Relaxed point defects in Ba4GaON3 (Pbca)

Each is one defect in a periodic cell, named by the atoms that it adds and removes. Nearby atoms may have rearranged, and its site needn't be the most stable one. Unless it was free, the lattice is the bulk crystal's, which may come from another functional.

N in place of one Ga atom (Ba64Ga15N49O16, charge -4), loosely relaxed in r2SCAN:
144
Lattice="-7.8764 0 7.8645 7.8764 0 7.8645 0 24.7194 0" pbc="T T T"
Ba 0.36 2.037 0.898
N -0.534 21.614 1.059
N 1.117 15.604 1.184
Ba -1.307 10.807 1.36
Ba -0.333 6.121 1.933
Ba 0.4 18.963 1.866
Ba 1.019 23.351 2.604
N -1.135 3.335 2.671
Ba -0.107 13.819 2.742
N 0.405 9.31 2.892
Ba 2.409 16.019 3.672
Ba 1.673 3.527 3.796
Ga -2.381 4.218 3.82
O -2.015 11.773 3.775
Ga -1.576 16.594 3.788
N -1.488 18.469 3.826
O -1.869 23.912 3.833
N -2.496 6.081 3.915
N 1.482 6.283 3.988
Ga 1.517 8.152 3.963
N 2.468 18.625 3.977
Ga 2.339 20.508 3.997
Ba -2.382 8.573 4.175
O 1.961 13.074 4.159
Ba -1.557 21.146 4.16
O 1.921 0.532 4.35
N -3.338 3.082 5.019
N -0.514 15.534 4.987
Ba 3.764 23.189 5.035
Ba -1.025 1.526 5.15
N 4.398 3.17 5.149
N 2.707 9.16 5.104
Ba 0.116 10.864 5.097
N 1.123 21.466 5.072
Ba -2.831 13.929 5.202
Ba 5.005 13.94 5.226
Ba -4.102 23.359 5.165
Ba 3.526 5.889 5.778
Ba 0.411 18.219 5.78
Ba -4.565 5.761 6.008
Ba -0.465 5.761 5.965
Ba -3.518 18.202 6
Ba 4.34 18.198 5.988
Ba -5.09 1.774 6.566
N 6.454 9.294 6.583
Ba -3.798 10.811 6.617
Ba 4 10.84 6.629
Ba 1.011 13.887 6.639
Ba -0.078 23.267 6.644
Ba 2.854 1.441 6.677
N -1.18 9.151 6.689
N -2.816 21.462 6.69
N 5.035 21.501 6.685
N 0.516 3.124 6.773
N -4.465 15.534 6.773
N 3.424 15.515 6.815
O -1.683 0.506 7.627
Ba 1.471 8.634 7.603
Ba 2.41 21.09 7.619
Ga 5.457 8.157 7.735
Ba -6.571 8.99 7.682
O -1.745 13.212 7.679
Ga -1.547 20.495 7.713
Ga 6.291 20.538 7.734
Ba -5.435 21.1 7.656
O 5.766 0.769 7.845
N -2.423 6.269 7.809
N 5.396 6.292 7.8
N -6.479 6.669 7.794
Ga -2.402 8.137 7.793
O 5.962 13.15 7.765
N -1.455 18.618 7.786
N 6.39 18.656 7.782
N 1.48 6.07 7.922
N 2.447 18.457 7.932
O -5.811 23.906 7.933
Ba 5.265 3.643 7.986
Ga 1.576 4.202 7.959
Ga -5.514 16.584 7.999
Ga 2.357 16.585 7.998
N -5.413 18.457 7.959
O 2.098 23.884 8.011
Ba -2.441 3.58 8.107
O 1.909 11.711 8.06
O -5.589 11.98 8.128
Ba 6.36 16.02 8.12
Ba -1.48 16.062 8.154
N -5.369 3.74 8.554
N -0.476 21.544 8.902
N 2.778 3.188 9.025
N 4.354 9.213 8.957
N -3.373 9.301 8.968
Ba -3.957 13.849 8.989
Ba 0.187 1.499 9.074
Ba -1.064 10.838 9.067
Ba 3.779 13.824 9.056
N 1.138 15.599 9.073
Ba -2.795 23.166 9.071
Ba 4.992 23.23 9.109
N -4.786 2.897 9.352
Ba -4.568 6.118 9.556
Ba 3.501 6.497 9.81
Ba 0.428 18.953 9.754
Ba -0.458 6.506 9.939
Ba -3.502 18.938 9.928
Ba 4.337 18.935 9.923
Ba -4.98 10.863 10.535
Ba 1.095 23.188 10.54
Ba 4.195 1.533 10.557
N -1.214 3.069 10.63
Ba 2.782 10.801 10.562
Ba -0.147 13.849 10.635
N 5.047 15.593 10.624
Ba -3.648 1.307 10.747
N 0.421 9.202 10.739
N -2.82 15.641 10.667
N -4.502 21.577 10.651
N 3.419 21.557 10.725
O -2.035 11.83 11.511
Ba 1.367 3.595 11.613
Ba 2.422 16.024 11.571
O -1.804 23.76 11.591
Ga -2.434 4.141 11.674
N -2.444 6.024 11.715
Ga -1.569 16.613 11.703
N -1.448 18.482 11.722
O 2.22 0.528 11.824
N 1.474 6.262 11.848
Ga 1.528 8.132 11.949
Ba -2.573 8.553 11.872
O 1.985 13.141 11.939
N 2.458 18.639 11.896
Ga 2.382 20.524 11.958
Ba -1.464 21.116 12.092
N 2.757 9.212 12.913
Ba -0.058 10.837 12.881
N -0.542 15.535 12.921
N 1.15 21.521 13.012
Ba -1.327 1.456 13.145
Ba 0.42 18.187 13.692
Ba -0.305 5.69 13.983
N 0.418 2.93 14.102
Ba 1.111 13.872 14.479
Ba -0.08 23.328 14.575

N in place of one Ga atom (Ba64Ga15N49O16, charge +3, atomic moments summing to 0.7 μB), loosely relaxed in r2SCAN:
144
Lattice="-7.8764 0 7.8645 7.8764 0 7.8645 0 24.7194 0" pbc="T T T"
N -0.481 21.616 1.037
N 1.144 15.55 1.204
Ba 0.292 1.552 1.289
Ba -1.26 10.757 1.41
Ba 0.454 18.958 1.845
Ba -0.41 6.435 2.092
Ba 1.19 23.134 2.578
N -1.167 3.197 2.686
Ba -0.119 13.839 2.708
N -2.774 15.593 2.771
N 0.419 9.214 2.897
Ba 2.91 11.072 2.956
O 1.692 0.937 3.718
Ba 2.409 15.971 3.718
O -2.121 24.067 3.658
Ga -1.521 16.589 3.794
N -1.433 18.47 3.806
Ga -2.258 4.154 3.904
N 1.679 6.33 3.861
N -2.324 6.014 4.01
Ga 1.662 8.206 3.958
Ba -2.787 8.592 4.002
O -2.307 11.483 3.987
N 2.471 18.631 4.042
Ga 2.403 20.507 4.047
Ba 1.25 3.721 4.077
Ba -1.499 21.089 4.096
O 1.916 13.134 4.155
Ba -1.06 1.313 5.015
N -3.421 3.077 4.982
N 4.441 3.136 4.959
N -0.503 15.552 5.046
N 1.176 21.538 5.075
Ba -4.065 23.18 5.098
Ba 3.783 23.253 5.093
N 2.677 9.212 5.218
Ba -0.007 10.726 5.2
Ba 5.069 13.944 5.234
Ba -2.771 13.969 5.221
N -5.244 9.199 5.267
Ba 0.414 18.252 5.798
Ba -4.426 5.587 5.885
Ba 3.543 5.815 5.851
Ba -0.426 6.649 6
Ba -3.481 18.093 5.969
Ba 4.382 18.102 5.975
Ba -4.935 1.493 6.525
Ba -3.695 10.913 6.524
Ba 2.861 1.587 6.637
Ba 1.062 13.828 6.627
N -2.754 21.504 6.604
N 5.139 21.56 6.594
N 0.506 3.128 6.688
Ba 4.164 10.886 6.662
Ba -0.088 23.184 6.742
N -1.379 9.184 6.813
N -4.461 15.444 6.785
N 3.423 15.483 6.802
N 6.67 9.122 6.875
Ba -5.367 20.984 7.544
O -1.957 0.713 7.577
O 6.197 0.692 7.563
Ba 2.559 21.024 7.581
Ba -2.007 3.664 7.695
N -2.514 6.235 7.722
O 6.026 13.067 7.749
Ga -1.581 20.535 7.742
Ga 6.304 20.552 7.713
N 5.469 6.212 7.816
Ga -2.587 8.107 7.85
O -1.819 13.076 7.752
N -1.497 18.663 7.83
N 6.378 18.679 7.8
Ba 5.737 3.62 7.885
N -6.313 4.047 7.858
Ga 1.488 4.232 7.899
N 1.44 6.102 7.942
Ga 5.423 8.095 7.897
N -5.416 18.396 7.891
N 2.449 18.429 7.884
N -6.522 5.333 8.05
Ba 1.81 8.798 7.99
Ga -5.527 16.527 7.967
Ga 2.342 16.556 7.979
O -5.646 23.938 7.976
O 2.109 24.034 7.974
Ba -6.143 9.092 8.085
O 2.137 11.727 8.148
Ba -1.445 16.046 8.131
Ba 6.423 16.049 8.12
O -5.78 11.656 8.165
N -5.396 3.374 8.603
N 2.789 3.249 8.93
N -0.498 21.622 8.921
Ba -4.024 13.847 8.967
Ba 3.835 13.872 8.981
Ba -2.959 23.274 9.04
Ba 0.102 1.406 9.068
N 4.352 9.084 9.116
N 1.142 15.577 9.083
Ba 5.056 23.27 9.061
N -3.559 9.024 9.194
Ba -1.222 10.741 9.179
Ba 0.457 18.953 9.724
Ba -4.307 5.985 9.767
Ba 3.529 5.959 9.753
Ba -0.425 6.603 9.921
Ba -3.523 18.804 9.916
Ba 4.366 18.784 9.911
Ba 1.218 23.109 10.447
Ba -3.873 1.691 10.501
N -1.183 3.222 10.52
Ba 3.99 1.574 10.597
Ba -0.157 13.829 10.571
N -2.781 15.581 10.626
N 3.431 21.508 10.614
Ba 2.812 11.024 10.696
N -4.414 21.537 10.688
N 0.456 9.232 10.756
O -2.34 24.387 11.443
Ba 1.296 3.694 11.61
Ba 2.395 15.961 11.594
Ga -1.542 16.578 11.666
N -1.453 18.462 11.685
Ga -2.231 4.204 11.775
N 1.618 6.306 11.787
O -2.301 11.502 11.807
O 1.699 0.847 11.916
N -2.266 6.069 11.904
Ga 1.631 8.186 11.877
Ba -2.702 8.667 11.869
N 2.491 18.603 11.901
Ga 2.407 20.477 11.883
O 1.831 13.057 12.026
Ba -1.526 21.044 11.98
Ba -1.068 1.337 12.882
N -0.526 15.542 12.921
N 1.172 21.499 12.909
Ba 0.008 10.739 13.055
Ba 0.421 18.224 13.655
Ba -0.368 6.514 13.9
Ba 1.037 13.816 14.478
Ba -0.016 23.236 14.612
N 0.877 3.375 14.774

N in place of one Ga atom (Ba64Ga15N49O16, charge -1, atomic moments summing to 0.5 μB), loosely relaxed in r2SCAN:
144
Lattice="-7.8764 0 7.8645 7.8764 0 7.8645 0 24.7194 0" pbc="T T T"
Ba 0.261 1.883 0.862
N -0.537 21.594 1.023
N 1.105 15.597 1.177
Ba -1.183 10.824 1.37
Ba 0.375 18.915 1.855
Ba -0.34 6.104 2.008
Ba 0.917 23.339 2.643
N -1.089 3.336 2.682
Ba -0.089 13.816 2.761
N 0.501 9.266 2.914
Ba 2.42 16.024 3.661
O -2.034 11.632 3.839
Ga -1.594 16.541 3.786
N -1.5 18.412 3.829
O -1.832 23.888 3.799
Ga -2.302 4.22 3.874
N -2.431 6.086 3.974
N 1.551 6.249 3.978
Ga 1.6 8.139 4
N 2.428 18.622 3.973
Ga 2.298 20.499 3.979
Ba 1.489 3.596 4.119
Ba -2.497 8.656 4.081
O 2.024 13.083 4.116
O 2.057 0.631 4.23
Ba -1.512 21.033 4.178
N -3.367 3.06 4.959
N 4.355 3.191 5.016
N -0.533 15.47 4.988
Ba 3.704 23.166 4.994
N -5.1 9.219 5.116
N 1.111 21.48 5.083
Ba -4.048 23.265 5.066
Ba -1.131 1.457 5.158
N 2.806 9.096 5.151
Ba 0.124 10.809 5.161
Ba -2.854 13.874 5.184
Ba 4.99 13.92 5.185
Ba 3.572 6.007 5.794
Ba 0.401 18.129 5.784
Ba -4.489 5.687 5.981
Ba -0.429 6.281 5.982
Ba -3.543 18.177 5.981
Ba 4.327 18.173 5.967
Ba -5.197 1.656 6.333
Ba 1.062 13.865 6.597
Ba 2.87 1.392 6.708
N 0.454 3.148 6.74
N -1.117 9.083 6.732
N 6.603 9.278 6.726
Ba -3.757 10.831 6.689
Ba 4.137 10.876 6.663
N -2.839 21.44 6.665
N 5.035 21.508 6.662
Ba -0.153 23.211 6.683
N -4.488 15.509 6.776
N 3.4 15.492 6.791
O -1.803 0.553 7.631
Ba 2.407 21.036 7.558
Ba -6.447 8.896 7.748
O -1.907 13.08 7.709
O 5.921 13.065 7.722
Ga -1.591 20.466 7.719
Ga 6.274 20.512 7.705
Ba -5.474 21.034 7.661
O 5.706 0.833 7.81
N -2.406 6.244 7.84
N 5.485 6.284 7.834
Ga -2.384 8.127 7.802
Ga 5.534 8.152 7.832
Ba 1.657 8.763 7.762
N -1.481 18.591 7.762
N 6.358 18.635 7.77
Ba -2.223 3.681 7.944
Ba 5.254 3.663 7.935
Ga 1.538 4.218 7.905
N 1.525 6.087 7.944
N -6.3 6.532 7.909
N 2.446 18.439 7.935
N -5.442 18.458 7.935
O 1.963 11.638 8.049
Ga -5.531 16.581 7.984
Ga 2.35 16.567 7.99
O 2.021 23.916 8.013
O -5.731 11.826 8.112
Ba -1.526 16.006 8.113
Ba 6.326 16.017 8.124
O -6.086 24.292 8.091
N -5.157 3.948 8.21
N -0.548 21.533 8.933
N 2.744 3.187 8.978
N -3.381 9.211 9.011
N 4.415 9.186 9.036
Ba -4.072 13.823 9.008
Ba 3.775 13.819 9.018
N 1.121 15.571 9.048
Ba 0.135 1.458 9.052
Ba -1.087 10.811 9.146
Ba -2.855 23.155 9.082
Ba 4.996 23.186 9.097
N -4.975 3.381 9.27
Ba -4.36 6.422 9.718
Ba 0.399 18.905 9.728
Ba 3.54 6.394 9.825
Ba -0.397 6.602 9.943
Ba -3.525 18.919 9.919
Ba 4.325 18.94 9.912
Ba 4.16 1.559 10.498
Ba 1.118 23.159 10.498
N -1.268 3.118 10.56
Ba -4.928 10.856 10.624
Ba 2.836 10.864 10.62
Ba -0.156 13.854 10.622
N 5.048 15.537 10.61
N -2.824 15.612 10.622
N -4.555 21.567 10.617
Ba -3.77 1.461 10.674
N 3.412 21.572 10.721
N 0.479 9.234 10.783
Ba 1.33 3.663 11.514
O -2.034 23.935 11.501
Ba 2.423 16.011 11.552
Ga -2.372 4.209 11.688
O -2.052 11.666 11.654
Ga -1.586 16.598 11.669
N -1.487 18.475 11.723
O 2.181 0.558 11.819
N -2.32 6.074 11.792
N 1.52 6.277 11.863
N 2.432 18.636 11.872
Ga 2.356 20.51 11.942
Ga 1.584 8.151 11.967
Ba -2.375 8.635 12.049
O 1.957 13.099 11.958
Ba -1.477 21.097 12.048
N -0.544 15.515 12.875
Ba 0.068 10.878 12.982
N 1.148 21.535 13
Ba -1.345 1.459 13.062
Ba 0.394 18.148 13.67
Ba -0.25 5.66 13.987
N 0.384 2.929 14.141
Ba 1.072 13.9 14.469
Ba -0.112 23.276 14.582

N in place of one Ga atom (Ba64Ga15N49O16, charge -3, atomic moments summing to 0.6 μB), loosely relaxed in r2SCAN:
144
Lattice="-7.8764 0 7.8645 7.8764 0 7.8645 0 24.7194 0" pbc="T T T"
Ba 0.315 1.956 0.919
N -0.547 21.583 1.085
N 1.113 15.613 1.174
Ba -1.288 10.825 1.37
Ba -0.309 6.115 1.923
Ba 0.396 18.907 1.87
Ba 0.992 23.333 2.635
N -1.139 3.313 2.682
Ba -0.093 13.828 2.744
N 0.426 9.315 2.891
Ba 2.429 16.023 3.661
Ba 1.653 3.559 3.783
Ga -2.387 4.219 3.813
O -2.029 11.752 3.779
Ga -1.592 16.576 3.785
N -1.498 18.451 3.845
O -1.843 23.905 3.823
N -2.494 6.08 3.892
N 1.474 6.29 3.993
Ga 1.513 8.16 3.984
N 2.449 18.623 3.971
Ga 2.324 20.502 4
O 1.997 13.094 4.142
Ba -2.351 8.585 4.15
Ba -1.514 21.099 4.172
O 1.965 0.537 4.328
N -3.353 3.082 5.008
N -0.522 15.508 4.972
N 4.385 3.157 5.065
N 2.733 9.155 5.099
Ba 0.125 10.896 5.09
N 1.131 21.474 5.094
Ba 3.751 23.153 5.065
Ba -4.064 23.297 5.131
Ba -1.044 1.517 5.163
Ba -2.839 13.912 5.195
Ba 4.986 13.933 5.213
Ba 3.524 5.918 5.762
Ba 0.412 18.155 5.784
Ba -4.558 5.774 5.984
Ba -0.452 5.758 5.96
Ba -3.529 18.217 5.995
Ba 4.33 18.208 5.99
Ba -5.104 1.707 6.485
N 6.47 9.297 6.577
Ba -3.78 10.807 6.627
Ba 4.01 10.859 6.636
Ba 1.012 13.895 6.63
Ba 2.863 1.434 6.663
N -1.15 9.163 6.673
N -2.817 21.449 6.705
N 5.023 21.482 6.715
Ba -0.095 23.261 6.654
N 0.534 3.119 6.758
N -4.475 15.539 6.765
N 3.403 15.516 6.801
O -1.723 0.509 7.649
Ba 1.486 8.651 7.593
Ba -6.607 9.041 7.64
Ba 2.373 21.069 7.628
Ga 5.475 8.16 7.732
O -1.791 13.185 7.667
Ga -1.542 20.478 7.719
Ga 6.286 20.511 7.749
Ba -5.464 21.103 7.673
O 5.811 0.759 7.804
N -2.411 6.274 7.78
N 5.408 6.292 7.786
N -6.46 6.705 7.782
Ga -2.356 8.142 7.764
O 5.909 13.115 7.75
N -1.451 18.602 7.773
N 6.384 18.631 7.778
Ga 1.587 4.205 7.949
N 1.493 6.07 7.919
N 2.447 18.457 7.949
Ba 5.267 3.651 8.003
O 1.884 11.682 8.043
Ga -5.511 16.593 7.996
Ga 2.357 16.583 8.002
N -5.412 18.471 7.961
O 2.055 23.922 8.035
O -5.932 24.032 8.005
Ba -2.457 3.603 8.093
O -5.592 11.969 8.112
Ba -1.515 16.043 8.145
Ba 6.335 15.996 8.104
N -5.302 3.835 8.726
N -0.486 21.528 8.926
Ba 0.178 1.5 9.042
N 2.778 3.187 9.031
N 4.379 9.224 8.951
N -3.354 9.259 8.966
Ba -3.971 13.843 8.998
Ba -1.051 10.854 9.061
Ba 3.761 13.827 9.057
N 1.121 15.602 9.062
Ba -2.791 23.114 9.091
Ba 4.994 23.198 9.119
N -4.805 2.84 9.359
Ba -4.536 6.384 9.548
Ba 3.516 6.549 9.798
Ba 0.412 18.911 9.764
Ba -0.453 6.529 9.924
Ba -3.506 18.943 9.933
Ba 4.336 18.943 9.927
Ba -4.964 10.861 10.534
Ba 4.174 1.508 10.557
N -1.214 3.107 10.61
Ba 2.794 10.802 10.567
Ba -0.16 13.868 10.63
N 5.039 15.581 10.611
Ba 1.086 23.191 10.552
N 0.42 9.215 10.75
N -2.822 15.642 10.658
N -4.502 21.578 10.667
N 3.415 21.572 10.738
Ba -3.627 1.243 10.778
O -2.048 11.802 11.514
Ba 1.413 3.644 11.578
Ba 2.427 16.029 11.568
O -1.822 23.783 11.614
Ga -2.392 4.163 11.687
N -2.476 6.031 11.671
Ga -1.58 16.607 11.709
N -1.463 18.478 11.744
N 1.47 6.268 11.835
O 2.201 0.533 11.894
Ga 1.529 8.142 11.947
Ba -2.513 8.581 11.918
O 1.988 13.147 11.922
N 2.443 18.642 11.882
Ga 2.364 20.521 11.955
Ba -1.467 21.097 12.108
N 2.778 9.204 12.899
Ba -0.047 10.881 12.875
N -0.547 15.519 12.913
N 1.146 21.52 13.022
Ba -1.253 1.474 13.119
Ba 0.417 18.154 13.695
Ba -0.261 5.691 14
N 0.468 2.93 14.194
Ba 1.113 13.892 14.46
Ba -0.119 23.303 14.592

Ba in place of one O atom (Ba65Ga16N48O15, charge +2), loosely relaxed in r2SCAN:
144
Lattice="-7.8764 0 7.8645 7.8764 0 7.8645 0 24.7194 0" pbc="T T T"
N -0.562 21.508 1.049
Ba -0.005 1.567 1.068
N 1.123 15.594 1.135
Ba -1.001 10.945 1.181
Ba 0.419 18.74 1.825
Ba -0.362 5.974 2.051
Ba 1.224 22.978 2.302
N -1.198 3.284 2.7
Ba -0.124 13.893 2.713
N 0.572 9.269 2.776
Ba 2.418 3.982 3.5
O -1.933 11.719 3.656
Ba 2.475 15.942 3.681
Ga -1.597 16.535 3.74
Ga -2.493 4.249 3.757
N -2.456 6.135 3.774
N -1.493 18.4 3.826
N 1.479 6.313 4.039
Ga 1.524 8.186 4.004
Ba -2.173 8.745 4.033
O 2.034 13.085 4.029
N 2.425 18.546 3.989
Ga 2.252 20.403 4.006
Ba -1.511 20.939 4.127
Ba -0.097 1.78 4.527
N -3.768 3.285 4.772
O -1.977 0.066 4.883
N -0.54 15.452 4.942
N 2.901 9.088 5.011
Ba 0.178 11.023 4.992
N 1.055 21.473 5.026
N -4.986 9.181 5.079
Ba 4.995 13.835 5.134
Ba -2.838 13.877 5.147
Ba 3.712 23.056 5.103
N 4.455 3.219 5.284
Ba -4.079 23.214 5.312
Ba -4.279 6.069 5.8
Ba 3.563 6.317 5.827
Ba 0.401 17.99 5.766
Ba -0.394 5.766 5.93
Ba -3.485 18.07 5.953
Ba 4.326 18.201 5.975
Ba -5.563 1.505 6.256
N -1.005 9.355 6.613
Ba -3.876 10.949 6.606
Ba 4.152 10.876 6.644
Ba 1.098 13.885 6.602
Ba -0.236 23.337 6.636
Ba -2.35 1.928 6.685
N 3.417 15.456 6.744
N 4.989 21.342 6.695
N -2.732 21.445 6.697
N -4.443 15.462 6.767
Ba 3.057 1.337 6.944
N 0.148 3.079 6.958
Ba 1.486 8.863 7.542
Ba -5.442 20.923 7.54
Ba 2.148 20.933 7.481
O 5.899 13.039 7.626
N -2.38 6.57 7.741
Ga -2.242 8.407 7.663
Ba -6.494 8.752 7.666
O -1.902 13.145 7.682
N -1.44 18.516 7.72
N 6.449 18.547 7.701
Ga -1.501 20.375 7.677
Ga 6.309 20.408 7.717
O -6.004 23.988 7.656
N 5.523 6.362 7.819
Ga 5.663 8.22 7.784
O 5.589 0.778 7.91
Ga 1.483 4.129 7.937
Ga -6.039 4.171 7.917
N -6.207 6.038 7.935
N 1.512 6.016 7.912
O -6.096 11.574 7.873
O 1.937 11.597 7.914
N -5.378 18.41 7.891
O 2.219 23.743 7.925
Ba 5.208 3.778 8.004
Ba 6.291 15.962 8.019
Ga -5.482 16.544 7.966
Ga 2.4 16.516 7.977
N 2.469 18.376 7.961
Ba -1.506 15.925 8.1
O -1.813 0.346 8.53
N -4.707 3.124 8.774
Ba -2.232 4.329 8.803
N 4.526 9.294 8.895
N -3.309 9.478 8.86
N -0.432 21.378 8.939
Ba 4.816 23.025 8.868
N 2.694 3.083 8.975
Ba -1.02 11.007 9.038
Ba -4.065 13.819 8.99
Ba 3.813 13.78 9.002
N 1.17 15.511 9.031
Ba -2.664 22.829 9.311
Ba 0.319 1.426 9.459
Ba 3.57 6.76 9.721
Ba -4.324 7.028 9.659
Ba 0.408 18.74 9.748
Ba -0.273 6.809 9.897
Ba -3.529 18.827 9.891
Ba 4.348 18.949 9.86
Ba -3.476 1.305 10.321
Ba 2.941 10.838 10.534
N 5.076 15.536 10.54
Ba 1.178 23.03 10.504
Ba -4.948 10.876 10.564
Ba -0.058 13.863 10.639
N -2.816 15.508 10.569
N -4.538 21.421 10.648
Ba 4.214 1.389 10.71
N 0.579 9.305 10.695
N 3.542 21.614 10.859
N -1.086 3.069 10.968
Ba 1.649 3.868 11.446
N -2.663 5.897 11.354
Ba 2.517 16 11.49
O 1.87 0.646 11.707
O -2.05 11.532 11.715
Ga -1.612 16.493 11.659
N -1.502 18.351 11.722
N 2.508 18.601 11.823
Ga -2.298 4.159 11.935
N 1.418 6.392 11.914
O 2.061 13.052 11.94
Ga 2.424 20.46 11.935
O -1.928 23.859 11.933
Ga 1.6 8.249 11.95
Ba -2.222 8.833 11.982
Ba -1.48 20.883 12.096
N -0.532 15.418 12.83
N 1.105 21.38 12.948
Ba 0.221 11.001 12.988
Ba -1.257 1.493 13.168
Ba 0.447 18.029 13.631
Ba -0.299 5.759 13.929
Ba -0.229 23.117 14.367
N -1.089 9.2 14.472
Ba 1.096 13.934 14.459
N 0.46 3.194 14.774

Ba in place of one O atom (Ba65Ga16N48O15, charge +4), loosely relaxed in r2SCAN:
144
Lattice="-7.8764 0 7.8645 7.8764 0 7.8645 0 24.7194 0" pbc="T T T"
Ba 0.001 1.466 1.093
Ba -1.076 10.903 1.193
N 1.137 15.593 1.2
N -0.472 21.444 1.259
Ba 0.452 18.633 1.934
Ba -0.468 7.034 2.032
Ba -0.07 13.857 2.738
Ba 1.056 22.974 2.651
Ba 1.599 4.351 2.885
N 0.56 9.463 2.87
N -0.884 3.04 3.126
N -2.445 5.936 3.646
Ba 2.533 15.929 3.699
Ga -1.577 16.486 3.835
Ga -2.299 4.091 3.866
O -2.189 11.516 3.866
N -1.459 18.343 3.913
N 1.389 6.55 4.02
N 2.533 18.554 4.022
Ga 1.604 8.386 4.059
O 2.059 13.123 4.066
Ga 2.395 20.411 4.087
Ba -2.436 8.779 4.229
O -1.696 23.851 4.194
Ba -1.435 20.836 4.3
N 3.858 2.992 4.557
N -3.652 3.105 4.865
Ba 1.393 1.94 4.972
N -0.509 15.399 4.999
N -5.022 9.113 5.108
N 2.907 9.258 5.096
Ba 0.057 11.039 5.096
Ba -2.859 13.867 5.169
Ba 5.071 13.855 5.186
N 1.175 21.36 5.183
Ba 3.888 23.12 5.224
Ba -3.971 23.072 5.323
Ba -1.74 1.438 5.527
Ba -4.34 5.84 5.677
Ba 3.462 5.852 5.737
Ba 0.487 18.019 5.828
Ba -0.379 5.853 5.908
Ba -3.48 18.128 6.047
Ba 4.374 18.059 6.026
Ba -5.349 1.549 6.432
O 2.006 24.655 6.379
Ba -0.105 23.167 6.479
N -1.042 9.208 6.635
Ba 1.133 13.904 6.613
Ba -3.814 10.966 6.669
Ba 4.028 10.994 6.713
N -4.452 15.479 6.795
N 3.437 15.477 6.812
N -2.805 21.4 6.824
N 0.328 3.127 6.924
N 5.111 21.511 6.91
Ba 3.812 1.608 7.011
Ba -6.325 8.774 7.541
Ba 1.541 8.756 7.547
N -2.522 6.419 7.635
Ga -6.398 4.218 7.685
N 5.29 6.375 7.692
Ga 5.457 8.245 7.657
Ga -2.316 8.274 7.655
O -1.946 13.044 7.669
O 5.947 13.104 7.737
Ba -5.509 20.924 7.719
Ba 2.386 20.908 7.681
N -1.362 18.585 7.786
N 6.46 18.579 7.766
Ga -1.443 20.444 7.762
O 5.853 0.467 7.894
O -6.035 11.551 7.905
Ga 6.349 20.422 7.863
O -2.24 0.659 7.969
Ga 1.578 4.16 7.98
N 1.429 6.019 7.978
O 1.863 11.602 8.004
Ga -5.465 16.542 8.021
Ga 2.413 16.541 8.044
N -5.36 18.412 7.989
N 2.523 18.41 7.992
Ba -2.37 3.901 8.085
Ba 6.324 15.931 8.109
Ba -1.461 15.976 8.106
N -6.614 6.004 8.169
O -6.155 24.297 8.267
Ba 5.728 4.1 8.51
N -5.041 3.2 8.564
N -3.331 9.316 8.912
N 4.482 9.286 8.915
N -0.34 21.548 8.913
Ba 0.087 1.395 8.982
N 2.892 3.195 8.988
Ba -3.994 13.851 9.016
Ba -0.994 10.893 9.062
Ba 3.799 13.821 9.086
N 1.167 15.568 9.084
Ba -2.652 22.949 9.292
Ba 5.214 23.012 9.445
Ba -4.274 6.853 9.641
Ba 3.471 6.69 9.719
Ba 0.452 18.808 9.815
Ba -3.851 1.393 9.937
Ba -0.433 6.722 9.873
Ba -3.463 18.869 9.943
Ba 4.377 18.856 9.987
N -1.398 2.987 10.523
Ba -5.002 10.953 10.525
Ba 3.852 1.467 10.64
Ba 2.9 10.844 10.563
Ba -0.072 13.827 10.628
N -2.753 15.523 10.589
N 5.067 15.536 10.616
N 0.541 9.255 10.717
N -4.463 21.54 10.758
N 3.476 21.595 10.897
Ba 0.929 23.069 10.868
Ba 1.368 3.797 11.422
Ga -2.642 4.052 11.525
N -2.565 5.925 11.574
Ba 2.465 15.984 11.605
O 1.528 0.897 11.653
O -2.006 11.588 11.702
Ga -1.541 16.5 11.672
N -1.434 18.357 11.756
N 1.411 6.327 11.875
Ga 1.566 8.197 11.925
N 2.487 18.616 11.936
O -1.613 23.698 11.872
Ba -2.413 8.872 12.014
O 2.032 13.06 11.965
Ga 2.389 20.472 12.031
Ba -1.516 20.859 12.313
Ba -1.014 1.432 12.701
N -0.507 15.415 12.876
Ba 0.173 10.95 12.97
N 1.151 21.48 13.093
Ba 0.455 18.006 13.72
Ba -0.528 6.002 13.756
N 0.299 3.195 14.457
N -1.063 9.118 14.527
Ba 1.106 13.887 14.5
Ba -0.251 23.214 14.628
